Relaxed point defects in TiO2 (Pbca)

Each is one defect in a periodic cell, named by the atoms that it adds and removes. Nearby atoms may have rearranged, and its site needn't be the most stable one. Unless it was free, the lattice is the bulk crystal's, which may come from another functional.

One interstitial F atom (FO64Ti32, charge -1), loosely relaxed in r2SCAN:
97
Lattice="0 9.1885 -5.4542 0 -9.1885 -5.4542 -10.2708 0 -5.4542" pbc="T T T"
O -8.615 0.102 -14.463
Ti -8.4 -1.181 -13.111
O -7.895 2.489 -13.054
Ti -9.571 3.433 -13.133
O -10.088 -2.12 -13.044
O -6.781 -0.062 -12.807
O -8.627 -4.676 -11.754
O -9.346 -0.089 -11.738
O -4.184 -0.064 -11.673
O -8.653 4.489 -11.725
O -5.403 2.39 -11.63
O -7.521 -2.1 -11.512
Ti -7.006 3.401 -11.456
Ti -5.814 -1.145 -11.442
O -2.518 1.886 -10.465
Ti -9.523 -8.026 -10.406
Ti -8.398 -3.409 -10.414
Ti -3.28 -3.439 -10.392
Ti -9.585 1.192 -10.402
Ti -8.394 5.764 -10.375
O -7.856 -7.074 -10.326
O -10.095 -2.488 -10.325
O -4.952 -2.47 -10.321
Ti -4.467 1.258 -10.256
O -7.906 2.117 -10.294
O -10.088 6.677 -10.317
O -6.748 -4.495 -10.128
O -6.087 0.14 -10.106
O -6.727 4.68 -10.101
O -0.846 0.01 -10.04
F -4.244 3.161 -9.719
O -9.323 -4.5 -9.019
O -4.2 -4.498 -9.003
O -8.705 0.036 -9.017
O -3.499 0.101 -9.009
O -9.323 4.683 -8.997
O -5.312 -7.05 -8.829
O -7.522 -2.494 -8.801
O -2.387 -2.485 -8.789
Ti -1.808 1.173 -8.761
O -0.157 2.116 -8.805
O -7.537 6.731 -8.786
Ti -6.98 -7.985 -8.708
Ti -5.831 -3.407 -8.723
Ti -0.707 -3.411 -8.711
Ti -7.08 1.153 -8.699
O -4.073 5.084 -8.717
Ti -5.815 5.83 -8.714
O -5.407 1.827 -8.468
Ti -4.413 3.408 -7.769
Ti -8.424 -1.23 -7.674
Ti -3.273 -1.18 -7.659
Ti -9.572 3.409 -7.656
O -2.751 -6.686 -7.61
Ti -4.443 -5.781 -7.633
O -10.102 -2.148 -7.56
O -4.96 -2.112 -7.603
O -7.921 2.447 -7.558
O -2.726 2.476 -7.635
O -4.99 7.185 -7.578
Ti -3.279 8.064 -7.612
O -6.088 4.445 -7.457
O -6.085 -4.677 -7.372
O -0.939 -4.692 -7.364
O -6.83 -0.158 -7.353
O -1.628 -0.114 -7.375
O -0.947 4.503 -7.383
O -3.515 -4.686 -6.271
O -9.33 -0.108 -6.29
O -4.21 -0.091 -6.29
O -3.523 4.466 -6.264
O -0.139 -6.704 -6.062
O -7.532 -2.15 -6.052
O -2.397 -2.115 -6.061
O -0.189 2.47 -6.075
O -2.392 7.065 -6.064
Ti -1.858 -5.827 -5.982
Ti -5.863 -1.174 -5.998
Ti -0.714 -1.182 -5.996
O -5.276 2.527 -6.046
Ti -6.972 3.407 -6.01
Ti -1.871 3.411 -6.015
Ti -0.703 7.977 -5.978
Ti -3.27 -3.396 -4.914
O -4.974 -2.489 -4.893
Ti -4.43 1.212 -4.95
O -2.74 2.105 -4.882
O -0.957 0.094 -4.651
O -1.626 4.677 -4.652
O -1.667 -4.528 -4.616
O -6.072 0.09 -4.644
O -3.515 0.125 -3.532
O -2.306 -2.362 -3.364
Ti -0.725 -3.382 -3.282
Ti -1.865 1.187 -3.266
O -0.186 2.12 -3.345
O -1.618 -0.062 -1.889

One interstitial F atom (FO64Ti32, charge +1), loosely relaxed in r2SCAN:
97
Lattice="0 9.1885 -5.4542 0 -9.1885 -5.4542 -10.2708 0 -5.4542" pbc="T T T"
O -8.612 0.097 -14.454
Ti -8.363 -1.163 -13.108
O -7.885 2.478 -13.069
Ti -9.527 3.387 -13.103
O -10.049 -2.111 -13.012
O -6.718 -0.117 -12.837
O -5.642 2.031 -11.993
O -8.586 -4.691 -11.714
O -9.274 -0.096 -11.697
O -4.117 -0.135 -11.67
O -8.589 4.471 -11.706
O -7.476 -2.129 -11.495
Ti -5.805 -1.265 -11.484
Ti -7.005 3.401 -11.437
O -4.922 2.871 -11.04
Ti -9.541 -7.989 -10.41
Ti -8.369 -3.435 -10.351
Ti -3.237 -3.432 -10.356
Ti -9.518 1.184 -10.362
Ti -8.352 5.787 -10.356
O -7.843 -7.087 -10.323
O -10.043 -2.486 -10.278
O -4.923 -2.503 -10.289
O -7.832 2.117 -10.275
F -2.624 2.134 -10.269
O -10.053 6.727 -10.289
Ti -4.444 1.011 -10.24
O -6.721 -4.519 -10.062
O -6.027 0.051 -10.059
O -0.913 0.109 -10.086
O -6.755 4.703 -10.063
O -9.299 -4.498 -8.982
O -4.159 -4.533 -8.974
O -8.603 0.085 -8.978
O -3.409 0.104 -8.984
O -4.167 4.649 -9.022
O -9.288 4.697 -8.998
O -5.299 -7.013 -8.936
Ti -6.96 -8.011 -8.752
O -7.477 -2.494 -8.763
O -2.339 -2.472 -8.771
O -0.131 2.121 -8.788
O -7.482 6.718 -8.771
Ti -5.795 -3.429 -8.698
Ti -0.637 -3.329 -8.746
Ti -6.985 1.169 -8.661
O -5.274 2.043 -8.697
Ti -5.819 5.743 -8.718
Ti -1.74 1.135 -8.604
Ti -9.486 3.411 -7.662
Ti -4.422 -5.817 -7.619
O -10.056 -2.131 -7.554
O -4.896 -2.128 -7.57
Ti -8.376 -1.216 -7.631
Ti -3.232 -1.238 -7.564
O -7.839 2.471 -7.56
O -2.696 2.46 -7.581
Ti -4.378 3.374 -7.631
O -4.913 7.054 -7.561
Ti -3.231 7.999 -7.635
O -2.737 -6.737 -7.506
O -0.859 -4.648 -7.362
O -6.027 4.493 -7.352
O -6.01 -4.695 -7.313
O -6.732 -0.112 -7.338
O -1.545 -0.095 -7.314
O -0.91 4.502 -7.34
O -3.371 -4.565 -6.351
O -9.3 -0.097 -6.266
O -4.162 -0.103 -6.276
O -3.463 4.484 -6.258
O -0.138 -6.695 -6.071
Ti -1.76 -5.636 -6.097
O -5.265 2.464 -6.083
O -0.134 2.464 -6.056
O -7.487 -2.13 -6.048
O -2.336 -2.083 -6.032
Ti -5.802 -1.186 -5.962
Ti -6.932 3.406 -5.966
Ti -1.804 3.422 -5.967
O -2.342 7.049 -6.043
Ti -0.688 8.014 -5.981
Ti -0.628 -1.204 -5.924
Ti -3.25 -3.426 -4.889
Ti -4.37 1.204 -4.909
O -4.918 -2.484 -4.837
O -2.694 2.114 -4.832
O -1.589 -4.516 -4.613
O -6.034 0.073 -4.623
O -0.886 0.095 -4.602
O -1.586 4.684 -4.617
O -3.475 0.106 -3.516
O -2.351 -2.473 -3.323
O -0.145 2.134 -3.318
Ti -0.678 -3.42 -3.227
Ti -1.819 1.193 -3.24
O -1.587 -0.101 -1.902

One interstitial F atom (FO64Ti32, charge +3), loosely relaxed in r2SCAN:
97
Lattice="0 9.1885 -5.4542 0 -9.1885 -5.4542 -10.2708 0 -5.4542" pbc="T T T"
O -8.645 0.136 -14.463
Ti -8.42 -1.135 -13.102
Ti -9.562 3.434 -13.098
O -10.101 -2.059 -13.046
O -7.902 2.5 -13.042
O -6.772 -0.055 -12.805
O -8.671 -4.661 -11.712
O -9.333 -0.072 -11.699
O -4.201 -0.056 -11.725
O -8.666 4.516 -11.741
O -7.533 -2.096 -11.522
Ti -5.86 -1.209 -11.459
O -5.355 2.505 -11.543
Ti -7.031 3.458 -11.453
Ti -9.459 -7.925 -10.399
Ti -8.42 -3.385 -10.366
Ti -3.306 -3.353 -10.377
Ti -9.577 1.246 -10.375
Ti -4.583 1.22 -10.45
Ti -8.39 5.83 -10.41
O -10.094 6.664 -10.368
O -7.884 -7.04 -10.327
O -10.102 -2.48 -10.311
O -4.976 -2.423 -10.289
O -7.899 2.167 -10.299
O -1.958 0.394 -10.153
F -2.94 2.42 -10.207
O -6.765 -4.461 -10.082
O -6.078 0.151 -10.098
O -6.767 4.727 -10.104
O -0.891 -0.355 -9.949
O -9.345 -4.516 -9.019
O -4.199 -4.446 -8.987
O -8.648 0.156 -8.985
O -3.401 0.211 -9.02
O -9.32 4.738 -8.99
O -4.225 4.739 -8.995
O -0.197 2.079 -8.852
O -5.316 -7.024 -8.794
Ti -0.666 -3.297 -8.766
O -7.522 -2.424 -8.8
O -2.375 -2.372 -8.809
O -5.314 2.146 -8.768
Ti -5.88 5.859 -8.75
O -7.541 6.766 -8.808
Ti -6.969 -7.982 -8.685
Ti -5.856 -3.367 -8.7
Ti -7.022 1.269 -8.7
Ti -1.853 1.358 -8.365
Ti -4.445 -5.723 -7.66
O -10.028 -2.167 -7.658
Ti -8.349 -1.123 -7.67
Ti -9.55 3.458 -7.68
Ti -3.306 8.035 -7.692
O -4.937 -2.075 -7.573
O -7.899 2.518 -7.568
Ti -4.515 3.498 -7.63
O -4.987 7.11 -7.571
O -2.767 -6.711 -7.511
Ti -3.248 -1.255 -7.539
O -2.828 2.555 -7.463
O -6.091 -4.65 -7.367
O -0.943 -4.617 -7.375
O -6.771 -0.04 -7.36
O -0.963 4.515 -7.367
O -6.117 4.56 -7.367
O -1.626 -0.037 -7.257
O -3.535 -4.626 -6.298
O -4.207 -0.021 -6.311
O -3.533 4.564 -6.251
Ti -0.676 7.815 -6.281
O -9.42 -0.11 -6.244
O -0.242 -6.719 -6.057
Ti -1.817 -5.665 -6.143
O -7.509 -2.078 -6.073
O -2.395 -2.097 -6.062
O -5.34 2.539 -6.052
O -0.237 2.468 -6.112
O -2.402 7.062 -6.108
Ti -5.839 -1.114 -5.977
Ti -6.998 3.498 -5.99
Ti -0.669 -1.159 -5.92
Ti -1.87 3.506 -5.918
Ti -3.328 -3.411 -4.906
Ti -4.431 1.259 -4.931
O -4.969 -2.419 -4.842
O -2.753 2.175 -4.808
O -1.66 -4.494 -4.653
O -6.075 0.142 -4.636
O -0.93 0.118 -4.598
O -1.654 4.744 -4.594
O -3.516 0.132 -3.563
O -2.391 -2.449 -3.354
O -0.202 2.184 -3.35
Ti -0.765 -3.486 -3.34
Ti -1.87 1.225 -3.264
O -1.637 -0.096 -1.924

One interstitial F atom (FO64Ti32, atomic moments summing to 0.9 μB), loosely relaxed in r2SCAN:
97
Lattice="0 9.1885 -5.4542 0 -9.1885 -5.4542 -10.2708 0 -5.4542" pbc="T T T"
O -8.631 0.098 -14.464
Ti -8.412 -1.152 -13.093
O -7.893 2.478 -13.054
Ti -9.576 3.402 -13.147
O -10.086 -2.117 -13.039
O -6.767 -0.08 -12.822
O -8.629 -4.689 -11.752
O -9.333 -0.09 -11.732
O -4.188 -0.087 -11.687
O -8.653 4.482 -11.735
O -5.366 2.399 -11.589
O -7.521 -2.115 -11.517
Ti -7.013 3.409 -11.459
Ti -5.828 -1.164 -11.427
Ti -9.543 -8.017 -10.404
Ti -8.399 -3.413 -10.407
Ti -3.268 -3.427 -10.378
Ti -9.567 1.205 -10.381
O -2.666 1.998 -10.396
Ti -8.416 5.758 -10.396
O -7.863 -7.079 -10.332
O -10.089 -2.486 -10.322
O -4.946 -2.482 -10.315
Ti -4.461 1.259 -10.332
O -7.889 2.115 -10.296
O -10.095 6.693 -10.308
O -6.746 -4.5 -10.13
O -6.108 0.1 -10.115
O -0.897 0.053 -10.076
O -6.762 4.692 -10.107
F -4.43 3.522 -9.641
O -9.328 -4.508 -9.02
O -4.196 -4.51 -9.008
O -8.681 0.045 -9.01
O -3.484 0.062 -9.029
O -9.322 4.684 -9
O -5.316 -7.061 -8.827
O -7.52 -2.501 -8.796
O -2.384 -2.497 -8.786
O -0.174 2.11 -8.809
O -7.532 6.729 -8.783
Ti -6.981 -7.996 -8.721
Ti -5.837 -3.413 -8.723
Ti -0.699 -3.404 -8.708
Ti -7.035 1.141 -8.7
Ti -1.845 1.16 -8.745
Ti -5.89 5.856 -8.72
O -5.328 1.814 -8.561
O -3.922 5.121 -8.616
Ti -4.433 -5.781 -7.663
Ti -8.422 -1.218 -7.667
Ti -3.28 -1.173 -7.68
Ti -9.56 3.405 -7.66
Ti -4.414 3.38 -7.676
O -2.747 -6.702 -7.605
O -10.097 -2.148 -7.561
O -4.959 -2.126 -7.591
O -7.9 2.448 -7.576
O -2.734 2.474 -7.625
O -4.984 7.131 -7.598
Ti -3.273 8.049 -7.618
O -6.069 4.447 -7.469
O -6.076 -4.692 -7.371
O -0.931 -4.696 -7.365
O -1.63 -0.106 -7.371
O -0.95 4.493 -7.384
O -6.808 -0.153 -7.345
O -3.493 -4.67 -6.315
O -9.333 -0.111 -6.285
O -4.2 -0.113 -6.282
O -3.527 4.447 -6.234
O -0.164 -6.714 -6.068
O -7.53 -2.15 -6.053
O -2.381 -2.116 -6.064
O -5.291 2.494 -6.067
O -0.178 2.464 -6.073
O -2.391 7.053 -6.072
Ti -1.856 -5.798 -6.005
Ti -5.858 -1.198 -6
Ti -0.695 -1.175 -5.985
Ti -6.985 3.404 -6.015
Ti -1.854 3.407 -5.995
Ti -0.706 7.988 -5.982
Ti -3.23 -3.375 -4.977
O -4.975 -2.548 -4.874
Ti -4.426 1.183 -4.942
O -2.74 2.095 -4.879
O -1.66 -4.519 -4.634
O -6.067 0.072 -4.642
O -0.945 0.093 -4.645
O -1.614 4.675 -4.649
O -3.516 0.113 -3.536
O -2.309 -2.369 -3.374
Ti -0.711 -3.393 -3.267
Ti -1.866 1.184 -3.271
O -0.181 2.116 -3.348
O -1.626 -0.076 -1.897

One interstitial F atom (FO64Ti32, charge +2, atomic moments summing to 0.9 μB), loosely relaxed in r2SCAN:
97
Lattice="0 9.1885 -5.4542 0 -9.1885 -5.4542 -10.2708 0 -5.4542" pbc="T T T"
O -8.646 0.083 -14.431
O -10.072 -2.148 -13.077
Ti -8.362 -1.192 -13.104
Ti -9.526 3.363 -13.098
O -7.875 2.464 -13.029
O -6.769 -0.106 -12.802
O -8.616 -4.757 -11.738
O -9.365 -0.146 -11.653
O -4.198 -0.108 -11.727
O -8.638 4.487 -11.719
O -7.505 -2.164 -11.504
O -5.312 2.487 -11.512
Ti -6.959 3.469 -11.457
Ti -5.832 -1.194 -11.441
F -10.053 -2.729 -10.517
Ti -9.558 -8.032 -10.387
Ti -8.244 -3.541 -10.388
Ti -3.263 -3.429 -10.405
Ti -4.435 1.19 -10.406
Ti -9.421 1.261 -10.372
Ti -8.412 5.775 -10.369
O -7.865 -7.107 -10.305
O -4.942 -2.483 -10.301
O -7.848 2.129 -10.31
O -2.743 2.122 -10.3
O -10.088 6.683 -10.318
O -6.715 -4.558 -10.107
O -6.076 0.086 -10.099
O -0.926 0.078 -10.108
O -6.742 4.687 -10.089
O -9.333 -4.502 -8.981
O -4.181 -4.499 -8.995
O -8.628 0.079 -9.005
O -3.522 0.089 -9.024
O -9.321 4.645 -9.007
O -4.178 4.682 -8.993
O -5.316 -7.07 -8.771
Ti -0.725 -3.474 -8.775
O -7.499 -2.503 -8.799
O -2.379 -2.494 -8.806
Ti -1.865 1.215 -8.778
O -5.299 2.103 -8.791
O -0.181 2.114 -8.796
O -7.519 6.701 -8.78
Ti -6.983 -8.006 -8.717
Ti -5.797 -3.365 -8.72
Ti -6.938 1.131 -8.686
Ti -5.832 5.759 -8.695
Ti -4.462 -5.749 -7.653
Ti -3.289 -1.184 -7.706
Ti -9.554 3.381 -7.652
Ti -4.409 3.4 -7.672
O -10.065 -2.145 -7.614
O -4.951 -2.13 -7.567
Ti -8.395 -1.218 -7.643
O -7.871 2.429 -7.584
O -2.728 2.438 -7.553
O -4.949 7.057 -7.572
Ti -3.271 7.975 -7.644
O -2.778 -6.697 -7.507
O -1.619 -0.13 -7.458
O -6.072 -4.675 -7.368
O -0.928 -4.721 -7.376
O -6.734 -0.123 -7.357
O -6.061 4.464 -7.37
O -0.949 4.479 -7.332
O -3.49 -4.678 -6.259
O -9.313 -0.122 -6.277
O -4.165 -0.118 -6.258
O -3.5 4.465 -6.271
Ti -0.708 -1.236 -6.244
O -0.18 -6.744 -6.073
O -7.511 -2.133 -6.056
O -2.371 -2.139 -6.093
O -5.298 2.427 -6.071
O -0.167 2.449 -6.058
O -2.375 7.044 -6.078
Ti -1.832 -5.742 -5.954
Ti -5.83 -1.213 -5.957
Ti -6.969 3.299 -6.035
Ti -1.885 3.33 -5.963
Ti -0.699 7.995 -6.002
Ti -3.267 -3.394 -4.93
Ti -4.424 1.149 -4.92
O -4.945 -2.487 -4.841
O -1.27 0.252 -4.835
O -2.779 2.164 -4.782
O -1.613 -4.506 -4.61
O -6.057 0.074 -4.616
O -1.621 4.663 -4.647
O -0.77 -0.849 -4.25
O -3.483 0.109 -3.513
O -0.173 2.029 -3.362
O -2.383 -2.488 -3.331
Ti -0.712 -3.513 -3.169
Ti -1.938 1.287 -3.106
O -1.633 -0.077 -1.868

One interstitial Zn atom (O128Ti64Zn, charge +2), relaxed in r2SCAN:
193
Lattice="10.2708 -9.1885 0 10.2708 9.1885 0 0 -9.1885 10.9085" pbc="T T T"
Ti 10.996 -7.99 0.52
Ti 7.007 -3.404 0.517
Ti 12.127 -3.413 0.524
Ti 5.841 1.189 0.535
Ti 10.977 1.162 0.548
Ti 16.111 1.178 0.526
Ti 6.983 5.784 0.54
O 7.518 -7.082 0.591
O 12.658 -7.061 0.611
O 5.328 -2.466 0.608
O 10.448 -2.476 0.612
O 15.583 -2.473 0.605
O 7.517 2.12 0.611
O 12.648 2.119 0.61
Ti 12.142 5.815 0.566
O 10.457 6.719 0.607
O 8.644 -4.5 0.813
O 13.779 -4.496 0.813
O 4.193 0.098 0.822
O 9.322 0.092 0.817
O 14.459 0.09 0.812
O 19.6 0.089 0.821
O 8.636 4.687 0.82
O 13.791 4.697 0.824
O 11.894 -9.088 1.914
O 6.072 -4.496 1.903
O 11.223 -4.5 1.909
O 16.337 -4.497 1.922
O 6.761 0.094 1.919
O 11.886 0.086 1.908
O 17.022 0.084 1.899
O 11.213 4.693 1.918
O 10.075 -7.069 2.101
O 2.757 -2.47 2.116
O 7.885 -2.478 2.125
O 13.014 -2.472 2.12
O 18.152 -2.475 2.116
O 4.951 2.122 2.132
O 10.086 2.116 2.124
O 15.202 2.12 2.096
Ti 8.403 -8.049 2.16
Ti 13.552 -8.002 2.205
Ti 4.45 -3.389 2.192
Ti 9.553 -3.404 2.2
Ti 14.686 -3.411 2.198
Ti 8.407 1.185 2.208
Ti 13.531 1.178 2.199
Ti 9.561 5.764 2.198
Ti 5.755 -5.778 3.215
Ti 10.977 -5.81 3.181
Ti 1.865 -1.193 3.24
Ti 12.121 -1.187 3.246
Ti 17.261 -1.201 3.243
O 10.447 -11.317 3.327
O 7.46 -6.733 3.285
O 12.659 -6.695 3.343
Ti 16.108 -5.777 3.264
O 5.317 -2.116 3.336
O 10.453 -2.135 3.346
O 15.587 -2.118 3.328
Ti 6.999 -1.18 3.263
O 7.51 2.473 3.336
O 12.65 2.467 3.334
Ti 10.975 3.404 3.258
O 8.639 -9.289 3.534
O 4.174 -4.686 3.529
O 9.327 -4.721 3.523
O 3.506 -0.096 3.546
O 13.774 -0.095 3.539
O 9.322 4.494 3.544
O 14.439 -4.681 3.553
O 8.649 -0.1 3.551
O 6.083 -9.278 4.634
O 11.22 -9.325 4.619
O 1.62 -4.695 4.642
O 6.727 -4.693 4.62
O 17.022 -4.694 4.647
O 6.075 -0.095 4.645
O 11.216 -0.107 4.645
O 11.823 -4.703 4.734
O 10.046 -6.795 4.797
O 4.937 -6.719 4.839
Ti 8.241 -5.826 4.775
O 2.753 -2.127 4.845
O 13.041 -2.114 4.825
O 18.145 -2.133 4.836
O 10.084 2.467 4.85
Ti 9.54 -10.421 4.905
O 15.207 -6.711 4.865
Ti 3.259 -5.786 4.933
Ti 13.555 -5.77 4.938
Ti 18.677 -5.785 4.927
O 7.891 -2.135 4.852
Ti 4.424 -1.187 4.93
Ti 9.565 -1.194 4.933
Ti 14.742 -1.16 4.919
O 10.447 -11.673 6.05
Ti 11.003 -8.164 5.999
Ti 5.832 -7.993 5.988
Ti 16.113 -8.011 5.989
O 7.518 -7.07 6.039
Ti 1.86 -3.412 5.981
Ti 7.012 -3.412 5.997
Ti 17.26 -3.418 5.99
Ti 12.225 -3.264 6.016
Ti 10.97 1.184 5.981
O 2.379 -7.068 6.064
O 17.789 -7.075 6.061
O 12.61 -7.046 6.078
Zn 10.5 -5.455 6.104
O 5.343 -2.481 6.053
O 10.471 -2.478 6.095
O 15.595 -2.464 6.061
O 8.695 -4.534 6.229
O 9.333 -9.124 6.27
O 14.449 -9.09 6.27
O 3.514 -4.5 6.264
O 13.782 -4.467 6.276
O 18.91 -4.503 6.272
O 9.329 0.085 6.276
O 14.466 0.1 6.268
O 11.212 -13.687 7.366
O 6.77 -9.073 7.365
O 11.896 -9.122 7.369
O 17.025 -9.096 7.368
O 6.093 -4.504 7.362
O 16.346 -4.499 7.373
O 11.899 0.101 7.373
O 10.097 -6.998 7.521
O 11.274 -4.427 7.499
Ti 9.558 -12.602 7.65
O 7.885 -11.656 7.572
O 13.026 -11.667 7.576
Ti 3.271 -7.985 7.65
O 4.952 -7.061 7.569
O 15.215 -7.069 7.584
Ti 4.434 -3.411 7.643
O 7.881 -2.48 7.572
O 13.053 -2.427 7.579
O 10.088 2.117 7.576
Ti 8.413 -7.992 7.65
Ti 13.549 -7.995 7.661
Ti 18.685 -8.003 7.651
Ti 14.727 -3.412 7.675
Ti 9.552 -3.331 7.744
Ti 10.977 -14.965 8.706
Ti 7.005 -10.362 8.705
Ti 12.138 -10.408 8.734
Ti 5.837 -5.781 8.708
Ti 16.12 -5.786 8.718
Ti 6.977 -1.168 8.723
Ti 12.157 -1.135 8.742
O 5.328 -11.299 8.791
O 10.455 -11.314 8.788
O 15.586 -11.309 8.783
O 2.388 -6.71 8.788
O 7.52 -6.711 8.777
O 12.648 -6.719 8.815
O 17.791 -6.714 8.783
O 10.459 -2.098 8.814
Ti 10.998 -5.775 8.893
O 9.327 -13.88 8.995
O 3.516 -9.266 9.006
O 8.66 -9.269 8.987
O 13.776 -9.281 8.997
O 4.197 -4.688 8.99
O 9.314 -4.676 9.02
O 14.461 -4.689 9.007
O 8.641 -0.096 9.002
O 6.761 -13.878 10.092
O 11.896 -13.875 10.091
O 0.941 -9.273 10.097
O 6.084 -9.276 10.097
O 11.214 -9.287 10.097
O 16.346 -9.284 10.087
O 6.749 -4.691 10.1
O 11.902 -4.685 10.14
O 10.091 -15.902 10.303
O 7.887 -11.302 10.296
O 13.018 -11.311 10.301
O 4.952 -6.714 10.304
O 10.07 -6.724 10.309
O 15.23 -6.718 10.303
O 7.883 -2.125 10.302
O 13.029 -2.113 10.309
Ti 8.413 -14.969 10.376
Ti 13.551 -14.962 10.374
Ti 4.444 -10.367 10.386
Ti 9.565 -10.374 10.381
Ti 14.695 -10.373 10.378
Ti 8.369 -5.77 10.389
Ti 13.578 -5.781 10.413
Ti 9.547 -1.184 10.389

One interstitial S atom (O64STi32, charge -2), loosely relaxed in r2SCAN:
97
Lattice="0 9.1885 -5.4542 0 -9.1885 -5.4542 -10.2708 0 -5.4542" pbc="T T T"
O -8.474 -0.085 -14.54
O -10.145 1.408 -13.646
O -10.094 -2.116 -13.059
Ti -8.395 -1.239 -13.062
O -7.842 2.487 -13.081
Ti -9.636 3.234 -13.12
O -6.757 -0.09 -12.781
O -8.703 -4.762 -11.662
O -9.322 -0.14 -11.699
O -4.22 -0.106 -11.72
O -8.663 4.458 -11.733
O -7.513 -2.151 -11.52
O -5.347 2.457 -11.545
Ti -7.012 3.407 -11.476
Ti -5.861 -1.201 -11.422
Ti -3.272 -3.398 -10.373
Ti -9.564 1.177 -10.357
Ti -4.441 1.186 -10.384
O -2.852 2.109 -10.399
Ti -8.432 5.706 -10.388
O -7.86 -7.125 -10.312
Ti -8.456 -3.434 -10.298
O -10.095 -2.461 -10.317
O -4.953 -2.473 -10.291
O -7.887 2.097 -10.331
O -10.104 6.691 -10.342
Ti -9.531 -8.133 -10.238
O -6.762 -4.509 -10.087
O -0.962 0.048 -10.103
O -6.115 0.063 -10.072
O -6.758 4.668 -10.113
O -4.204 -4.497 -9.002
O -8.673 0.111 -8.979
O -3.505 0.114 -9.014
O -9.356 4.688 -9.034
O -4.209 4.685 -9
O -9.267 -4.336 -8.874
O -5.309 -7.071 -8.804
O -2.388 -2.474 -8.798
O -7.486 -2.426 -8.804
Ti -1.803 1.243 -8.774
O -5.332 2.118 -8.796
O -7.538 6.641 -8.757
Ti -6.956 -8.039 -8.71
Ti -5.846 -3.384 -8.706
Ti -0.683 -3.416 -8.744
Ti -6.997 1.179 -8.732
Ti -5.861 5.776 -8.7
Ti -4.447 -5.779 -7.667
Ti -3.258 -1.152 -7.68
Ti -4.439 3.42 -7.662
Ti -3.302 8.024 -7.661
O -2.763 -6.682 -7.63
O -10.103 -2.082 -7.596
O -4.964 -2.124 -7.561
Ti -8.404 -1.162 -7.61
O -7.863 2.482 -7.601
O -2.749 2.486 -7.601
Ti -9.566 3.325 -7.624
O -4.977 7.061 -7.568
O -6.089 -4.676 -7.373
O -6.772 -0.077 -7.358
O -6.093 4.49 -7.358
O -0.966 4.519 -7.359
O -0.929 -4.661 -7.349
O -1.677 -0.122 -7.344
O -0.228 -6.977 -6.497
O -3.552 -4.692 -6.278
O -9.324 -0.159 -6.265
O -4.207 -0.081 -6.299
O -3.533 4.507 -6.273
O -7.514 -2.134 -6.061
O -2.426 -2.101 -6.067
O -5.321 2.475 -6.065
O -2.403 7.067 -6.059
Ti -1.84 -5.741 -6.05
Ti -5.847 -1.206 -5.984
Ti -0.731 -1.155 -6.012
O -0.195 2.522 -6.026
Ti -7.016 3.396 -5.953
Ti -1.877 3.431 -6.007
Ti -0.712 7.998 -6.021
Ti -3.306 -3.381 -4.97
Ti -4.42 1.185 -4.961
O -2.748 2.114 -4.877
O -5.007 -2.446 -4.821
O -1.695 -4.271 -4.692
O -6.036 0.09 -4.639
O -0.962 0.076 -4.639
O -1.652 4.688 -4.631
S -0.453 -6.273 -4.287
O -3.515 0.113 -3.552
O -0.216 2.167 -3.505
O -2.425 -2.43 -3.296
Ti -1.852 1.209 -3.266
Ti -0.724 -3.356 -3.237
O -1.65 -0.088 -1.921

One interstitial S atom (O64STi32), loosely relaxed in r2SCAN:
97
Lattice="0 9.1885 -5.4542 0 -9.1885 -5.4542 -10.2708 0 -5.4542" pbc="T T T"
O -8.64 0.102 -14.486
Ti -8.423 -1.169 -13.145
O -7.875 2.5 -13.082
Ti -9.549 3.422 -13.128
O -10.092 -2.114 -13.038
O -6.793 -0.082 -12.831
O -4.241 -0.128 -11.937
O -9.342 -0.099 -11.751
O -8.645 -4.688 -11.749
O -5.342 2.43 -11.672
O -8.661 4.488 -11.737
O -7.533 -2.116 -11.541
Ti -5.875 -1.191 -11.48
Ti -7.006 3.396 -11.477
Ti -4.128 0.956 -10.508
Ti -9.562 -8.008 -10.423
Ti -8.397 -3.41 -10.415
Ti -9.598 1.177 -10.415
O -7.954 2.079 -10.398
O -2.608 2.059 -10.367
Ti -8.4 5.78 -10.401
O -7.87 -7.072 -10.342
Ti -3.257 -3.33 -10.311
O -10.076 -2.472 -10.318
O -4.94 -2.47 -10.34
O -10.089 6.725 -10.311
O -6.755 4.772 -10.174
O -6.77 -4.479 -10.119
O -5.966 0.043 -10.09
O -0.905 0.084 -10.084
S -5.312 2.586 -9.495
O -9.315 -4.5 -9.022
O -4.193 -4.48 -9.004
O -8.655 0.076 -9.032
O -3.432 0.059 -9.042
O -9.311 4.698 -9.006
O -4.093 4.897 -8.877
O -5.294 -7.108 -8.759
O -7.523 -2.475 -8.813
O -2.368 -2.46 -8.784
Ti -7.05 1.128 -8.799
O -0.152 2.128 -8.807
O -7.528 6.736 -8.805
Ti -6.989 -7.998 -8.74
Ti -5.836 -3.415 -8.726
Ti -0.675 -3.399 -8.718
Ti -1.807 1.228 -8.671
Ti -5.826 5.838 -8.749
O -5.356 1.886 -7.982
Ti -4.42 -5.785 -7.651
Ti -8.41 -1.226 -7.668
Ti -9.544 3.395 -7.677
Ti -3.237 7.968 -7.722
O -2.74 -6.703 -7.597
O -10.099 -2.135 -7.575
O -4.939 -2.103 -7.603
Ti -3.265 -1.185 -7.577
O -7.904 2.461 -7.624
O -2.724 2.522 -7.596
O -4.961 7.065 -7.603
Ti -4.376 3.53 -7.452
O -6.092 -4.667 -7.388
O -0.939 -4.677 -7.377
O -6.813 -0.152 -7.389
O -6.087 4.491 -7.413
O -0.928 4.512 -7.377
O -1.618 -0.069 -7.345
O -9.34 -0.089 -6.306
O -4.212 -0.049 -6.308
O -3.534 -4.726 -6.224
O -3.44 4.565 -6.231
O -0.153 -6.707 -6.09
O -7.535 -2.119 -6.075
O -2.386 -2.113 -6.084
O -0.183 2.465 -6.099
O -2.394 7.099 -6.066
Ti -1.822 -5.739 -6.014
Ti -0.699 -1.193 -5.979
Ti -5.861 -1.146 -6.026
Ti -6.996 3.41 -6.002
Ti -1.804 3.443 -5.956
Ti -0.7 8.005 -5.978
O -5.239 2.688 -5.785
Ti -3.286 -3.419 -4.889
O -4.947 -2.448 -4.889
Ti -4.403 1.219 -4.896
O -2.711 2.13 -4.865
O -1.605 -4.502 -4.652
O -6.074 0.115 -4.664
O -0.951 0.076 -4.64
O -1.588 4.705 -4.624
O -3.478 0.084 -3.599
O -2.31 -2.426 -3.396
O -0.185 2.125 -3.364
Ti -0.673 -3.411 -3.275
Ti -1.849 1.193 -3.262
O -1.637 -0.086 -1.917
